Relaxed structures: F-43m SiGe(110) on Pbca PdSe2(001)

3 cells of SiGe(110) on 2 of PdSe2(001), with [001] along [100]; the film is strained by +4.5% and +0.6% in the plane and −1.5% along its normal. The learned potential PET-MAD placed the film on the substrate, for up to three pairs of terminations. DFT then relaxed up to 6 Å on each side of the interface, with the rest of the substrate held and the rest of the film rigid, and the same atoms of each slab alone.

The interface (Ge36H6Pd24Se48Si36), relaxed in r2SCAN+rVV10:
150
Lattice="5.7768 0 0 0 11.8019 0 0 0 60.48" pbc="T T F"
Se 3.528 2.279 7.862
Se 5.144 5.23 7.863
Se 3.528 8.18 7.862
Se 5.144 11.131 7.863
Pd 2.916 0.036 8.648
Pd 2.916 5.937 8.648
Pd 5.754 2.988 8.652
Pd 5.754 8.889 8.652
Se 0.643 0.716 9.306
Se 2.252 3.667 9.307
Se 0.643 6.617 9.306
Se 2.252 9.568 9.307
Se 3.531 0.692 11.673
Se 5.135 3.641 11.674
Se 3.531 6.592 11.673
Se 5.135 9.542 11.674
Pd 0 0 12.378
Pd 2.888 2.95 12.378
Pd 0 5.901 12.378
Pd 2.888 8.851 12.378
Se 0.646 2.25 13.1
Se 2.242 5.2 13.1
Se 0.646 8.151 13.1
Se 2.242 11.101 13.1
Se 3.534 2.25 15.529
Se 5.131 5.2 15.529
Se 3.534 8.151 15.529
Se 5.131 11.101 15.529
Pd 2.888 0 16.251
Pd 0 2.95 16.251
Pd 2.888 5.901 16.251
Pd 0 8.851 16.251
Se 0.646 0.701 16.972
Se 2.242 3.651 16.972
Se 0.646 6.601 16.972
Se 2.242 9.552 16.972
Se 3.534 0.701 19.401
Se 5.131 3.651 19.401
Se 3.534 6.601 19.401
Se 5.131 9.552 19.401
Pd 0 0 20.123
Pd 2.888 2.95 20.123
Pd 0 5.901 20.123
Pd 2.888 8.851 20.123
Se 0.646 2.25 20.845
Se 2.242 5.2 20.845
Se 0.646 8.151 20.845
Se 2.242 11.101 20.845
Se 3.534 2.25 23.274
Se 5.131 5.2 23.274
Se 3.534 8.151 23.274
Se 5.131 11.101 23.274
Pd 2.888 0 23.996
Pd 0 2.95 23.996
Pd 2.888 5.901 23.996
Pd 0 8.851 23.996
Se 0.646 0.705 24.706
Se 2.232 3.65 24.715
Se 0.655 6.598 24.711
Se 2.24 9.544 24.719
Se 3.578 0.666 26.79
Se 5.224 3.747 26.915
Se 5.246 9.657 26.874
Se 3.595 6.785 27.128
Pd 2.877 2.95 27.254
Pd 5.646 0.026 27.975
Pd 5.691 5.939 28.04
Pd 3.02 9.012 27.968
Se 2.203 5.069 28.328
Se 0.703 8.247 28.372
Se 2.218 11.335 28.512
Se 0.519 2.337 28.554
Ge 4.556 2.63 30.326
Ge 4.853 6.649 30.334
Si 3.599 8.707 30.269
Ge 5.044 10.648 30.285
Si 3.395 4.755 30.38
Si 3.369 0.52 30.464
Ge 1.995 8.622 32.122
Si 0.394 2.679 32.187
Ge 1.851 4.642 32.214
Si 0.547 6.668 32.213
Ge 1.842 0.733 32.274
Si 0.536 10.541 32.283
Si 3.381 0.734 34.141
Si 3.365 4.662 34.12
Ge 4.817 6.634 34.118
Si 3.379 8.588 34.115
Ge 4.799 10.546 34.147
Ge 4.789 2.702 34.153
Ge 1.917 0.727 36.065
Si 0.487 2.693 36.065
Ge 1.917 4.66 36.065
Si 0.487 6.627 36.065
Ge 1.917 8.595 36.065
Si 0.487 10.561 36.065
Si 3.375 0.726 37.991
Ge 4.805 2.693 37.991
Si 3.375 4.66 37.991
Ge 4.805 6.628 37.991
Si 3.375 8.594 37.991
Ge 4.805 10.562 37.991
Ge 1.917 0.727 39.918
Si 0.487 2.693 39.918
Ge 1.917 4.66 39.918
Si 0.487 6.627 39.918
Ge 1.917 8.595 39.918
Si 0.487 10.561 39.918
Si 3.375 0.726 41.844
Ge 4.805 2.693 41.845
Si 3.375 4.66 41.844
Ge 4.805 6.628 41.845
Si 3.375 8.594 41.844
Ge 4.805 10.562 41.845
Ge 1.917 0.727 43.771
Si 0.487 2.693 43.771
Ge 1.917 4.66 43.771
Si 0.487 6.627 43.771
Ge 1.917 8.595 43.771
Si 0.487 10.561 43.771
Si 3.375 0.726 45.697
Ge 4.805 2.693 45.698
Si 3.375 4.66 45.697
Ge 4.805 6.628 45.698
Si 3.375 8.594 45.697
Ge 4.805 10.562 45.698
Ge 1.919 0.729 47.622
Si 0.486 2.697 47.624
Ge 1.919 4.663 47.622
Si 0.486 6.631 47.624
Ge 1.919 8.597 47.622
Si 0.486 10.565 47.624
Si 3.385 0.732 49.545
Ge 4.801 2.698 49.547
Si 3.385 4.665 49.545
Ge 4.801 6.632 49.547
Si 3.385 8.6 49.545
Ge 4.801 10.566 49.547
Ge 1.883 0.736 51.405
Si 0.518 2.703 51.422
Ge 1.883 4.67 51.405
Si 0.518 6.637 51.422
Ge 1.883 8.604 51.405
Si 0.518 10.57 51.422
H 2.707 0.737 52.705
H 5.496 2.704 52.685
H 2.707 4.671 52.705
H 5.496 6.638 52.685
H 2.707 8.605 52.705
H 5.496 10.572 52.685

The strained slab of F-43m SiGe(110) alone (Ge36H6Si36), relaxed in r2SCAN+rVV10:
78
Lattice="5.7768 0 0 0 11.8019 0 0 0 35.84" pbc="T T F"
Ge 4.936 2.699 6.658
Ge 4.936 6.634 6.658
Ge 4.936 10.568 6.658
Si 3.774 0.733 7.379
Si 3.774 4.667 7.379
Si 3.774 8.601 7.379
Ge 1.857 0.732 8.731
Si 0.476 2.699 8.708
Ge 1.857 4.665 8.731
Si 0.476 6.632 8.708
Ge 1.857 8.6 8.731
Si 0.476 10.567 8.708
Si 3.417 0.731 10.648
Si 3.417 4.666 10.648
Si 3.417 8.6 10.648
Ge 4.846 2.698 10.661
Ge 4.847 6.633 10.661
Ge 4.847 10.566 10.661
Ge 1.951 0.731 12.593
Si 0.521 2.697 12.593
Ge 1.951 4.665 12.593
Si 0.521 6.631 12.593
Ge 1.951 8.599 12.593
Si 0.521 10.565 12.593
Si 3.409 0.731 14.52
Ge 4.839 2.698 14.52
Si 3.409 4.665 14.52
Ge 4.839 6.632 14.52
Si 3.409 8.598 14.52
Ge 4.839 10.566 14.52
Ge 1.951 0.731 16.446
Si 0.521 2.697 16.446
Ge 1.951 4.665 16.446
Si 0.521 6.631 16.446
Ge 1.951 8.599 16.446
Si 0.521 10.565 16.446
Si 3.409 0.731 18.373
Ge 4.839 2.698 18.373
Si 3.409 4.665 18.373
Ge 4.839 6.632 18.373
Si 3.409 8.598 18.373
Ge 4.839 10.566 18.373
Ge 1.951 0.731 20.3
Si 0.521 2.697 20.299
Ge 1.951 4.665 20.3
Si 0.521 6.631 20.299
Ge 1.951 8.599 20.3
Si 0.521 10.565 20.299
Si 3.409 0.731 22.226
Ge 4.839 2.698 22.226
Si 3.409 4.665 22.226
Ge 4.839 6.632 22.226
Si 3.409 8.598 22.226
Ge 4.839 10.566 22.226
Ge 1.954 0.733 24.15
Si 0.521 2.701 24.152
Ge 1.954 4.667 24.15
Si 0.521 6.635 24.152
Ge 1.954 8.601 24.15
Si 0.521 10.569 24.152
Si 3.419 0.736 26.074
Ge 4.835 2.702 26.076
Si 3.419 4.67 26.074
Ge 4.835 6.636 26.076
Si 3.419 8.604 26.074
Ge 4.835 10.57 26.076
Ge 1.917 0.74 27.933
Ge 1.917 4.674 27.933
Ge 1.917 8.608 27.933
Si 0.553 2.707 27.951
Si 0.553 6.641 27.951
Si 0.553 10.575 27.951
H 2.741 0.741 29.234
H 5.53 2.708 29.213
H 2.741 4.675 29.234
H 5.53 6.642 29.213
H 2.741 8.609 29.234
H 5.53 10.576 29.213
